Relaxed structures from a DFT study of C on Al's site next to interstitial O in Al2O3 (R-3c)

They can include metastable forms and reference structures, such as a clean host or a free molecule. Learned potentials proposed many of the starting structures, and made any amorphous part.

A periodic cell (Al75CO115, charge -1), relaxed in DD-r2SCAN (32.2% exact exchange):
191
Lattice="4.7188 10.8976 -4.2966 7.0782 -9.5354 -4.2966 -11.797 -1.3622 -4.2966" pbc="T T T"
O -0.732 -1.473 -11.845
O 1.647 0.112 -11.806
O -0.906 1.36 -11.805
Al 0.005 -0.017 -10.971
Al -0.015 -2.753 -10.535
Al -2.339 1.369 -10.491
Al 2.35 1.36 -10.438
O 0.704 -1.302 -9.78
O -1.644 -5.339 -9.653
O -3.811 -4.086 -9.671
O 0.908 -4.119 -9.691
O 3.081 -2.865 -9.687
O -1.643 -2.848 -9.673
O -3.985 -1.253 -9.666
O 5.474 -1.274 -9.686
O -1.448 -0.007 -9.662
O -3.976 1.264 -9.658
O -1.641 2.849 -9.671
O -3.81 4.1 -9.669
O 0.901 4.118 -9.735
O -1.656 5.364 -9.699
O 3.287 -0.018 -9.63
O 0.72 1.247 -9.628
O 5.441 1.242 -9.63
O 3.097 2.81 -9.596
Al 2.301 -1.432 -8.892
Al -0.009 -5.46 -8.829
Al -4.722 -5.445 -8.832
Al -2.357 -1.372 -8.827
Al 7.126 -1.386 -8.833
Al -4.696 2.734 -8.81
Al -0.012 2.797 -8.784
Al 4.76 2.757 -8.824
Al -2.36 6.818 -8.838
Al 2.381 -4.181 -8.362
Al -2.367 -4.087 -8.356
Al 4.796 -0.127 -8.413
Al 9.442 0.005 -8.36
Al -2.403 4.108 -8.362
Al -4.722 8.175 -8.361
Al -4.714 -8.169 -8.339
Al -4.689 0.02 -8.333
Al -0.013 -0.008 -8.335
Al 2.352 4.111 -8.326
O 3.811 -1.416 -7.551
O 1.416 -0.626 -7.597
O -5.634 6.798 -7.552
O -0.911 -9.531 -7.495
O -3.078 -8.287 -7.496
O -5.452 -6.689 -7.533
O -0.74 -6.718 -7.499
O 1.437 -5.515 -7.527
O -3.28 -5.435 -7.528
O -5.453 -4.183 -7.528
O -0.735 -4.222 -7.517
O 4.017 -4.228 -7.521
O 1.649 -2.863 -7.468
O -3.108 -2.622 -7.523
O 6.366 -2.621 -7.519
O -5.619 -1.352 -7.503
O -0.977 -1.403 -7.529
O 8.546 -1.369 -7.523
O -3.077 -0.097 -7.504
O 6.409 -0.14 -7.53
O -5.445 1.479 -7.504
O -0.703 1.469 -7.496
O 8.721 1.476 -7.514
O -3.286 2.72 -7.517
O 6.184 2.737 -7.501
O 1.213 3.131 -7.517
O 4.013 3.923 -7.485
O -5.432 3.98 -7.511
O 8.723 3.981 -7.515
O -0.877 4.051 -7.516
O -7.805 5.563 -7.525
O -3.114 5.584 -7.537
O 1.646 5.634 -7.528
O -0.918 6.813 -7.524
O -3.087 8.07 -7.517
O 2.207 1.294 -7.312
O 4.324 1.272 -7.277
Al -7.074 -6.802 -6.682
Al -2.383 -6.802 -6.667
Al 2.37 -6.831 -6.677
Al -4.722 -2.723 -6.674
Al -0.009 -2.744 -6.707
Al 4.725 -2.745 -6.693
Al 9.439 -2.728 -6.677
C 3.145 0.97 -6.737
Al -7.092 1.366 -6.683
Al -2.325 1.384 -6.667
Al 7.095 1.362 -6.671
Al 0.001 5.399 -6.706
Al -4.727 5.453 -6.687
Al 4.723 5.464 -6.676
Al -2.369 9.536 -6.695
Al 2.283 -1.484 -6.316
Al 2.363 -9.544 -6.201
Al -0.001 -5.461 -6.208
Al 4.725 -5.458 -6.212
Al -4.732 -5.434 -6.22
Al -2.361 -1.362 -6.207
Al 7.091 -1.365 -6.213
Al -7.088 -1.348 -6.199
Al -9.438 2.727 -6.192
Al -4.719 2.712 -6.198
Al 0.123 2.664 -6.182
Al -2.352 6.787 -6.223
Al 2.356 6.821 -6.219
Al 7.08 6.826 -6.213
Al 4.756 2.793 -6.091
O 3.188 0.19 -5.605
O 3.085 -8.069 -5.361
O 0.926 -6.811 -5.362
O 5.634 -6.806 -5.353
O -1.631 -5.568 -5.355
O 3.086 -5.561 -5.37
O 7.801 -5.555 -5.351
O -8.708 -3.957 -5.39
O -4.006 -3.965 -5.375
O 5.438 -3.969 -5.376
O -6.175 -2.714 -5.376
O -1.452 -2.735 -5.375
O 3.273 -2.714 -5.374
O -8.711 -1.465 -5.363
O -4.001 -1.469 -5.367
O 5.449 -1.455 -5.378
O -6.358 0.11 -5.365
O -1.635 0.095 -5.353
O -8.522 1.357 -5.355
O -3.803 1.361 -5.359
O -6.354 2.602 -5.355
O -1.618 2.601 -5.361
O -3.981 4.175 -5.369
O -1.448 5.458 -5.356
O 3.29 5.469 -5.371
O 0.734 6.703 -5.375
O 5.447 6.718 -5.375
O 3.084 8.287 -5.383
O 0.921 9.535 -5.369
O 0.708 -4.01 -5.345
O 0.724 -1.515 -5.347
O 5.693 1.392 -5.306
O 0.719 4.224 -5.326
O 5.481 4.245 -5.346
O 0.846 1.392 -5.192
O 3.196 2.703 -5.216
Al 4.717 8.187 -4.551
Al 4.728 -8.174 -4.525
Al -2.364 -4.079 -4.536
Al 2.354 -4.088 -4.539
Al -9.438 0.001 -4.505
Al -4.714 0.002 -4.53
Al 0.016 -0.006 -4.523
Al 4.794 0.018 -4.497
Al -2.326 4.067 -4.545
Al 2.372 4.126 -4.517
Al -4.718 -2.724 -4.052
Al 0.003 -2.731 -4.066
Al 4.713 -2.72 -4.073
Al -2.341 1.356 -4.052
Al 2.314 1.465 -4.127
Al 0.006 5.44 -4.065
Al 2.38 -6.803 -4.048
Al -7.081 1.361 -4.05
Al 4.733 5.465 -4.044
O 3.988 -1.228 -3.268
O 1.64 -5.341 -3.217
O -0.905 -4.084 -3.221
O 3.801 -4.083 -3.234
O -3.079 -2.804 -3.229
O 1.642 -2.835 -3.222
O -5.447 -1.253 -3.214
O -0.709 -1.254 -3.216
O -3.276 0 -3.215
O 1.487 0.005 -3.242
O -5.447 1.235 -3.205
O -0.746 1.239 -3.156
O 3.987 1.237 -3.24
O -3.077 2.82 -3.213
O 1.644 2.874 -3.173
O -0.906 4.079 -3.209
O 3.825 4.136 -3.167
O 1.641 5.357 -3.212
Al -2.348 -1.353 -2.389
Al 2.359 -1.346 -2.399
Al 0.004 2.722 -2.373
Al 0.005 0.013 -1.909
O 0.919 -1.349 -1.082
O -1.636 -0.111 -1.066
O 0.729 1.474 -1.055

A periodic cell (Al75CO115, charge -3), relaxed in DD-r2SCAN (32.2% exact exchange):
191
Lattice="4.7188 10.8976 -4.2966 7.0782 -9.5354 -4.2966 -11.797 -1.3622 -4.2966" pbc="T T T"
O -0.735 -1.472 -11.8
O -0.957 1.333 -11.808
O 1.596 0.017 -11.651
Al -0.003 -0.004 -10.938
Al 2.347 1.313 -10.603
Al 0.012 -2.722 -10.505
Al -2.357 1.357 -10.511
O -1.615 -5.258 -9.735
O -3.815 -4.073 -9.665
O 0.916 -4.097 -9.671
O -1.642 -2.81 -9.673
O 3.078 -2.839 -9.665
O -3.994 -1.257 -9.667
O 5.456 -1.283 -9.652
O -1.473 -0.007 -9.655
O -3.989 1.247 -9.669
O -1.628 2.831 -9.672
O -3.798 4.075 -9.676
O -1.639 5.34 -9.674
O 0.685 -1.303 -9.595
O 3.288 -0.035 -9.589
O 0.7 1.181 -9.567
O 5.513 1.228 -9.578
O 3.087 2.842 -9.634
O 0.891 4.156 -9.578
Al 0.029 2.713 -8.858
O -2.295 -7.242 -8.753
Al 0.011 -5.484 -8.82
Al -4.767 -5.447 -8.831
Al -2.361 -1.362 -8.827
Al 2.344 -1.365 -8.822
Al 7.086 -1.365 -8.823
Al -4.71 2.726 -8.843
Al 4.711 2.71 -8.83
Al -2.388 6.822 -8.845
Al -2.361 -4.085 -8.37
Al 2.353 -4.081 -8.368
Al -4.715 -0.016 -8.369
Al 9.451 0.01 -8.358
Al -2.35 4.085 -8.368
Al 2.361 4.089 -8.394
Al -4.702 8.363 -8.364
Al -4.63 -8.267 -8.337
Al -0.002 -0.003 -8.33
Al 4.705 -0.005 -8.327
O -5.444 -6.701 -7.539
O -3.29 -5.411 -7.501
O 1.484 -5.434 -7.517
O -5.457 -4.194 -7.524
O -0.722 -4.193 -7.527
O 3.98 -4.184 -7.527
O -3.083 -2.612 -7.52
O 1.634 -2.623 -7.507
O 6.353 -2.621 -7.52
O -5.609 -1.37 -7.522
O -0.926 -1.363 -7.499
O 3.806 -1.375 -7.497
O 8.525 -1.352 -7.523
O -3.089 -0.11 -7.518
O 1.631 -0.129 -7.486
O 6.356 -0.129 -7.504
O -5.417 1.473 -7.548
O -0.741 1.47 -7.501
O 4 1.472 -7.497
O 8.696 1.463 -7.522
O -3.275 2.725 -7.526
O 1.443 2.727 -7.51
O 6.168 2.729 -7.5
O -5.436 3.984 -7.541
O -0.737 3.973 -7.514
O 3.999 3.983 -7.514
O 8.7 3.976 -7.504
O -3.08 5.547 -7.521
O -7.792 5.581 -7.539
O 1.651 5.578 -7.513
O -5.626 6.827 -7.526
O -0.907 6.802 -7.527
O -3.064 8.042 -7.503
O -0.562 -6.681 -7.37
O -0.795 -9.593 -7.252
O -3.341 -8.314 -7.138
Al -2.354 -6.864 -6.78
Al -7.037 1.371 -6.767
Al -7.06 -6.815 -6.698
Al 2.374 -6.793 -6.659
Al -4.725 -2.73 -6.682
Al -0.004 -2.73 -6.681
Al 4.711 -2.724 -6.68
Al 9.458 -2.686 -6.693
Al -2.365 1.364 -6.684
Al 2.351 1.36 -6.678
Al 7.075 1.358 -6.686
Al 0.006 5.446 -6.705
Al -4.727 5.469 -6.707
Al 4.715 5.455 -6.691
Al -2.331 9.473 -6.608
Al 2.388 -9.548 -6.178
Al -4.706 -5.458 -6.202
Al 0.008 -5.45 -6.17
Al 4.701 -5.431 -6.216
Al -7.098 -1.354 -6.185
Al -2.357 -1.365 -6.208
Al 2.35 -1.358 -6.199
Al 7.076 -1.366 -6.206
Al -4.73 2.736 -6.212
Al -0.008 2.725 -6.222
Al 4.721 2.726 -6.213
Al -2.368 6.797 -6.222
Al 2.36 6.827 -6.216
Al 7.084 6.808 -6.207
O -8.676 1.17 -6.012
O 7.579 -5.443 -5.545
O 3.091 -8.065 -5.354
O 5.525 -6.791 -5.392
O -1.63 -5.537 -5.357
O 3.071 -5.546 -5.37
O -8.711 -4.034 -5.383
O -3.991 -3.965 -5.37
O 0.724 -3.971 -5.364
O 5.395 -3.946 -5.377
O -6.143 -2.731 -5.373
O -1.445 -2.723 -5.371
O 3.254 -2.721 -5.37
O -8.648 -1.596 -5.417
O -3.983 -1.475 -5.369
O 0.715 -1.471 -5.364
O 5.443 -1.47 -5.383
O -6.338 0.106 -5.358
O -1.647 0.106 -5.377
O 3.075 0.109 -5.383
O -3.815 1.361 -5.377
O 0.903 1.357 -5.389
O 5.649 1.356 -5.389
O -6.374 2.617 -5.42
O -1.653 2.616 -5.385
O 3.081 2.618 -5.389
O -3.997 4.199 -5.387
O 0.711 4.226 -5.413
O 5.453 4.201 -5.386
O -1.457 5.454 -5.385
O 3.272 5.466 -5.401
O 0.719 6.715 -5.382
O 5.443 6.705 -5.379
O 3.099 8.287 -5.371
O 0.93 9.523 -5.364
O 0.945 -6.813 -5.33
C -8.557 1.439 -4.787
Al 2.356 4.097 -4.577
Al 4.731 -8.16 -4.538
Al -2.354 -4.088 -4.536
Al 2.358 -4.079 -4.526
Al -4.702 -0.02 -4.538
Al -0.005 0.012 -4.515
Al 4.715 -0.011 -4.543
Al -2.372 4.088 -4.546
Al 4.758 8.203 -4.525
Al -4.716 -2.733 -4.06
Al 0.01 -2.707 -4.051
Al 4.705 -2.725 -4.064
Al -2.372 1.365 -4.068
Al -0.024 5.448 -4.084
Al 4.719 5.472 -4.08
Al 2.36 -6.816 -4.047
Al 2.353 1.388 -4.042
Al -7.004 1.195 -3.803
O 1.512 2.902 -3.366
O 4.009 -1.27 -3.263
O 4.065 1.222 -3.333
O -0.757 1.25 -3.263
O -0.974 4.095 -3.28
O 3.806 4.124 -3.306
O 1.627 5.4 -3.271
O 1.636 -5.333 -3.22
O -0.902 -4.07 -3.226
O 3.804 -4.1 -3.236
O -3.071 -2.824 -3.223
O 1.643 -2.826 -3.221
O -5.416 -1.267 -3.2
O -0.711 -1.247 -3.225
O -3.255 -0.011 -3.225
O 1.448 0.022 -3.224
O -5.361 1.235 -3.178
O -3.108 2.838 -3.245
Al -2.325 -1.353 -2.383
Al 2.396 -1.346 -2.354
Al -0.077 2.723 -2.387
Al 2.18 4.175 -1.983
Al 0.048 0.065 -1.863
O 0.914 -1.338 -1.071
O -1.64 -0.114 -1.076
O 0.579 1.566 -1.122

A periodic cell (Al75CO115, charge +1), relaxed in r2SCAN:
191
Lattice="4.7594 10.9914 -4.332 7.1392 -9.6175 -4.332 -11.8986 -1.3739 -4.332" pbc="T T T"
O -0.735 -1.487 -11.915
O 1.643 0.116 -11.93
O -0.918 1.372 -11.921
Al -0.003 -0.003 -11.076
Al -0.002 -2.748 -10.585
Al -2.382 1.378 -10.58
Al 2.376 1.373 -10.609
O 3.094 -2.861 -9.767
O -4.023 -1.264 -9.758
O 0.726 -1.259 -9.759
O 5.488 -1.256 -9.76
O 3.295 0.013 -9.75
O 0.728 1.267 -9.753
O -1.652 5.38 -9.752
O -1.641 -5.356 -9.728
O -3.84 -4.121 -9.744
O 0.916 -4.12 -9.745
O -1.653 -2.851 -9.747
O -1.456 0.008 -9.742
O -4.026 1.263 -9.749
O 5.482 1.264 -9.75
O -1.646 2.857 -9.746
O 3.103 2.854 -9.738
O -3.839 4.111 -9.746
O 0.927 4.109 -9.736
Al -4.768 -5.494 -8.908
Al 0.012 -5.49 -8.891
Al -2.387 -1.37 -8.906
Al 2.378 -1.376 -8.925
Al 7.132 -1.363 -8.902
Al -4.742 2.735 -8.887
Al -0.001 2.738 -8.923
Al 4.759 2.743 -8.939
Al -2.374 6.877 -8.913
Al -4.754 -8.249 -8.409
Al -2.379 -4.119 -8.41
Al 2.371 -4.115 -8.425
Al -4.786 -0.024 -8.399
Al -0.014 -0.005 -8.434
Al 4.762 -0.014 -8.431
Al 9.512 -0.003 -8.414
Al -2.38 4.132 -8.43
Al 2.374 4.106 -8.405
Al -4.764 8.246 -8.414
O 3.832 -1.408 -7.651
O -0.929 -9.616 -7.595
O -3.106 -8.354 -7.596
O -5.481 -6.768 -7.587
O -0.729 -6.767 -7.585
O -3.298 -5.509 -7.585
O 1.454 -5.493 -7.576
O -5.488 -4.254 -7.582
O -0.731 -4.238 -7.57
O 4.014 -4.226 -7.581
O -3.092 -2.648 -7.574
O 1.635 -2.637 -7.588
O 6.399 -2.625 -7.579
O -5.59 -1.44 -7.582
O -0.929 -1.373 -7.585
O 8.587 -1.367 -7.581
O -3.107 -0.11 -7.582
O 1.614 -0.112 -7.596
O 6.407 -0.109 -7.588
O -5.436 1.519 -7.569
O 4.057 1.52 -7.572
O 8.799 1.488 -7.578
O 6.252 2.746 -7.602
O -3.278 2.764 -7.575
O -5.49 4.016 -7.579
O -0.719 4.024 -7.596
O 8.794 4.015 -7.581
O -7.88 5.604 -7.579
O -3.108 5.612 -7.587
O 1.65 5.605 -7.582
O -5.689 6.867 -7.586
O -0.927 6.879 -7.588
O -3.116 8.139 -7.588
O -0.708 1.489 -7.545
O 1.479 2.715 -7.517
O 4.014 3.981 -7.512
Al 2.442 1.279 -6.768
Al -7.11 1.383 -6.755
Al -2.379 9.622 -6.752
Al -7.137 -6.864 -6.747
Al -2.374 -6.874 -6.737
Al 2.373 -6.865 -6.737
Al -4.746 -2.776 -6.742
Al -0.013 -2.746 -6.744
Al 4.747 -2.731 -6.744
Al 9.506 -2.711 -6.729
Al -2.39 1.374 -6.742
Al 7.171 1.351 -6.733
Al -4.759 5.5 -6.743
Al -0.006 5.53 -6.748
Al 4.754 5.503 -6.728
Al 2.374 -9.611 -6.253
Al -4.759 -5.506 -6.258
Al -0.003 -5.492 -6.252
Al 4.73 -5.469 -6.254
Al -2.397 -1.386 -6.268
Al 2.372 -1.406 -6.279
Al -7.079 -1.331 -6.302
Al 4.908 2.746 -6.331
Al -0.041 2.823 -6.301
Al 7.137 6.843 -6.253
Al -2.392 6.879 -6.262
Al 2.368 6.889 -6.269
Al 7.113 -1.37 -6.238
Al -9.481 2.811 -6.188
Al -4.754 2.753 -6.25
O 3.157 0.045 -5.618
O 7.876 -5.621 -5.453
O -8.794 -1.492 -5.456
O -8.62 1.373 -5.461
O 3.107 -8.125 -5.411
O 0.91 -6.863 -5.403
O 5.664 -6.859 -5.407
O -1.646 -5.622 -5.401
O 3.096 -5.605 -5.409
O -8.794 -4.03 -5.41
O -4.03 -4.024 -5.418
O 0.727 -4.012 -5.407
O 5.485 -4.008 -5.417
O -1.464 -2.754 -5.411
O 3.291 -2.762 -5.427
O -6.217 -2.747 -5.42
O -4.017 -1.492 -5.394
O 0.702 -1.484 -5.428
O 5.468 -1.476 -5.418
O -6.385 0.127 -5.359
O -1.669 0.113 -5.424
O -3.831 1.383 -5.403
O 5.697 1.38 -5.447
O -6.419 2.647 -5.422
O -1.646 2.649 -5.407
O -4.037 4.237 -5.414
O 5.466 4.209 -5.391
O 0.708 4.287 -5.446
O -1.475 5.509 -5.417
O 3.297 5.512 -5.42
O 5.483 6.744 -5.408
O 0.724 6.773 -5.413
O 3.104 8.356 -5.414
O 0.916 9.623 -5.413
O 0.876 1.434 -5.229
O 2.806 2.518 -5.16
Al 4.743 -8.238 -4.558
Al -2.388 -4.132 -4.579
Al 2.382 -4.116 -4.569
Al -0.112 -0.078 -4.559
Al -9.51 -0.009 -4.613
Al -4.75 -0.004 -4.562
Al 4.644 0.063 -4.595
Al -2.397 4.135 -4.572
Al 2.335 4.277 -4.553
Al 4.753 8.236 -4.567
C 1.837 1.918 -4.319
Al 2.389 -6.86 -4.096
Al -0.004 -2.781 -4.094
Al -4.767 -2.738 -4.099
Al 4.763 -2.721 -4.102
Al -7.123 1.367 -4.094
Al -2.408 1.391 -4.084
Al -0.048 5.521 -4.09
Al 4.766 5.499 -4.071
O 2.287 0.913 -3.454
O 1.41 2.925 -3.483
O 3.835 -4.118 -3.251
O 4.008 -1.249 -3.271
O 1.312 -0.161 -3.292
O 4.378 1.291 -3.254
O 1.642 -5.398 -3.236
O -0.927 -4.133 -3.246
O -3.116 -2.866 -3.248
O 1.643 -2.874 -3.241
O -5.483 -1.26 -3.239
O -0.748 -1.288 -3.239
O -3.302 0.003 -3.243
O -0.768 1.238 -3.224
O -5.485 1.273 -3.23
O -3.119 2.87 -3.243
O -0.954 4.138 -3.246
O 3.777 4.13 -3.247
O 1.624 5.4 -3.23
Al -2.413 -1.383 -2.401
Al 2.43 -1.443 -2.367
Al -0.106 2.748 -2.375
Al -0.062 -0.016 -1.858
O 0.914 -1.381 -1.081
O -1.678 -0.114 -1.065
O 0.725 1.482 -1.126

A periodic cell (Al75CO115, charge -1), relaxed in r2SCAN:
191
Lattice="4.7594 10.9914 -4.332 7.1392 -9.6175 -4.332 -11.8986 -1.3739 -4.332" pbc="T T T"
O -0.739 -1.487 -11.943
O 1.661 0.113 -11.904
O -0.914 1.372 -11.902
Al 0.005 -0.019 -11.064
Al -0.016 -2.777 -10.621
Al -2.359 1.381 -10.575
Al 2.371 1.372 -10.522
O 0.71 -1.313 -9.864
O 0.916 -4.155 -9.771
O -3.843 -4.122 -9.751
O -1.657 -2.872 -9.753
O 3.107 -2.89 -9.767
O 5.52 -1.285 -9.765
O 0.91 4.153 -9.814
O -1.67 5.41 -9.779
O -1.658 -5.385 -9.733
O -4.019 -1.263 -9.745
O -1.46 -0.008 -9.742
O 3.315 -0.017 -9.71
O -4.009 1.276 -9.737
O 0.727 1.257 -9.707
O 5.488 1.253 -9.71
O 3.124 2.834 -9.673
O -1.654 2.873 -9.75
O -3.842 4.135 -9.748
Al 2.32 -1.444 -8.97
Al -4.763 -5.492 -8.907
Al -0.009 -5.507 -8.904
Al -2.378 -1.384 -8.901
Al 7.187 -1.398 -8.908
Al -4.736 2.758 -8.885
Al -0.011 2.821 -8.858
Al 4.802 2.781 -8.899
Al -2.38 6.877 -8.913
Al 4.836 -0.128 -8.479
Al -4.755 -8.239 -8.406
Al 2.401 -4.217 -8.427
Al -2.388 -4.122 -8.422
Al -4.729 0.021 -8.4
Al -0.014 -0.009 -8.403
Al 9.523 0.005 -8.427
Al -2.423 4.143 -8.428
Al 2.372 4.145 -8.391
Al -4.763 8.246 -8.428
O 1.429 -0.632 -7.664
O -0.919 -9.613 -7.557
O -3.104 -8.359 -7.557
O -0.746 -6.776 -7.56
O -5.499 -6.747 -7.595
O 1.449 -5.563 -7.589
O -3.308 -5.482 -7.59
O -0.741 -4.258 -7.579
O 4.052 -4.265 -7.583
O -5.5 -4.22 -7.59
O -3.134 -2.645 -7.585
O 6.42 -2.645 -7.58
O -5.668 -1.364 -7.565
O -0.986 -1.415 -7.59
O 3.844 -1.429 -7.614
O 8.619 -1.381 -7.585
O -3.103 -0.097 -7.565
O 6.463 -0.142 -7.591
O -5.491 1.492 -7.565
O -0.708 1.482 -7.557
O 8.797 1.489 -7.576
O -3.313 2.744 -7.578
O 6.238 2.761 -7.563
O 1.227 3.152 -7.577
O -5.478 4.014 -7.573
O 8.799 4.016 -7.577
O -0.88 4.086 -7.58
O -7.872 5.611 -7.587
O -3.14 5.632 -7.599
O 1.661 5.681 -7.589
O -5.683 6.856 -7.615
O -0.926 6.872 -7.586
O -3.114 8.14 -7.579
O 1.664 -2.888 -7.528
O 4.048 3.957 -7.546
O 2.214 1.3 -7.377
O 4.362 1.288 -7.341
Al -0.009 -2.768 -6.765
C 3.167 0.989 -6.794
Al 0 5.446 -6.763
Al -2.39 9.618 -6.753
Al -7.134 -6.861 -6.739
Al -2.404 -6.86 -6.724
Al 2.39 -6.89 -6.734
Al 4.765 -2.769 -6.75
Al 9.52 -2.751 -6.734
Al -4.763 -2.746 -6.732
Al -7.152 1.378 -6.74
Al -2.345 1.396 -6.723
Al 7.156 1.374 -6.728
Al -4.768 5.5 -6.744
Al 4.764 5.511 -6.733
Al 2.304 -1.492 -6.367
Al -4.772 -5.481 -6.269
Al -0.001 -5.508 -6.256
Al 4.766 -5.505 -6.261
Al -2.381 -1.374 -6.256
Al 7.151 -1.376 -6.262
Al -2.372 6.846 -6.272
Al 2.376 6.879 -6.268
Al 7.141 6.885 -6.263
Al 2.384 -9.626 -6.25
Al -7.149 -1.359 -6.247
Al -9.519 2.75 -6.241
Al -4.759 2.736 -6.247
Al 0.126 2.686 -6.229
Al 4.795 2.816 -6.138
O 3.214 0.191 -5.642
O 3.112 -8.138 -5.405
O 0.934 -6.87 -5.406
O 5.683 -6.865 -5.397
O -1.645 -5.616 -5.399
O 3.112 -5.609 -5.414
O 7.869 -5.603 -5.395
O -8.783 -3.991 -5.434
O -4.04 -3.999 -5.419
O 0.713 -4.045 -5.388
O 5.485 -4.003 -5.42
O -1.465 -2.758 -5.419
O -6.228 -2.737 -5.42
O 3.302 -2.736 -5.418
O -8.786 -1.478 -5.407
O -4.035 -1.482 -5.411
O 0.731 -1.527 -5.392
O 5.497 -1.468 -5.422
O -6.412 0.111 -5.408
O -1.649 0.096 -5.397
O -8.595 1.369 -5.399
O -3.835 1.372 -5.403
O -6.409 2.625 -5.399
O -1.631 2.624 -5.406
O -4.015 4.211 -5.412
O 0.725 4.26 -5.371
O 5.528 4.28 -5.389
O -1.46 5.504 -5.401
O 3.318 5.516 -5.415
O 0.74 6.76 -5.419
O 5.494 6.775 -5.42
O 3.11 8.358 -5.428
O 0.928 9.617 -5.413
O 5.743 1.405 -5.35
O 3.221 2.727 -5.259
O 0.853 1.404 -5.234
Al 4.769 -8.244 -4.564
Al -2.385 -4.114 -4.575
Al 2.374 -4.123 -4.579
Al -4.754 0.002 -4.569
Al 0.017 -0.006 -4.562
Al -2.346 4.102 -4.585
Al 2.393 4.163 -4.555
Al 4.758 8.257 -4.591
Al -9.519 0.001 -4.544
Al 4.835 0.018 -4.536
Al 2.334 1.476 -4.161
Al 2.4 -6.861 -4.079
Al 0.003 -2.754 -4.098
Al -4.758 -2.747 -4.083
Al 4.754 -2.743 -4.105
Al -7.142 1.373 -4.081
Al -2.361 1.367 -4.083
Al 0.006 5.487 -4.096
Al 4.774 5.511 -4.075
O 3.834 -4.118 -3.261
O -3.105 -2.829 -3.256
O 4.023 -1.239 -3.294
O 1.499 0.005 -3.269
O 4.022 1.249 -3.265
O 1.654 -5.387 -3.243
O -0.913 -4.119 -3.247
O 1.656 -2.86 -3.248
O -5.494 -1.264 -3.24
O -0.716 -1.265 -3.243
O -3.305 0 -3.242
O -5.493 1.246 -3.231
O -0.753 1.25 -3.18
O -3.103 2.844 -3.239
O 1.658 2.899 -3.199
O -0.914 4.114 -3.235
O 3.858 4.171 -3.193
O 1.655 5.403 -3.239
Al -2.368 -1.365 -2.411
Al 2.38 -1.357 -2.422
Al 0.005 2.745 -2.394
Al 0.004 0.013 -1.923
O 0.927 -1.361 -1.091
O -1.65 -0.112 -1.075
O 0.736 1.487 -1.064
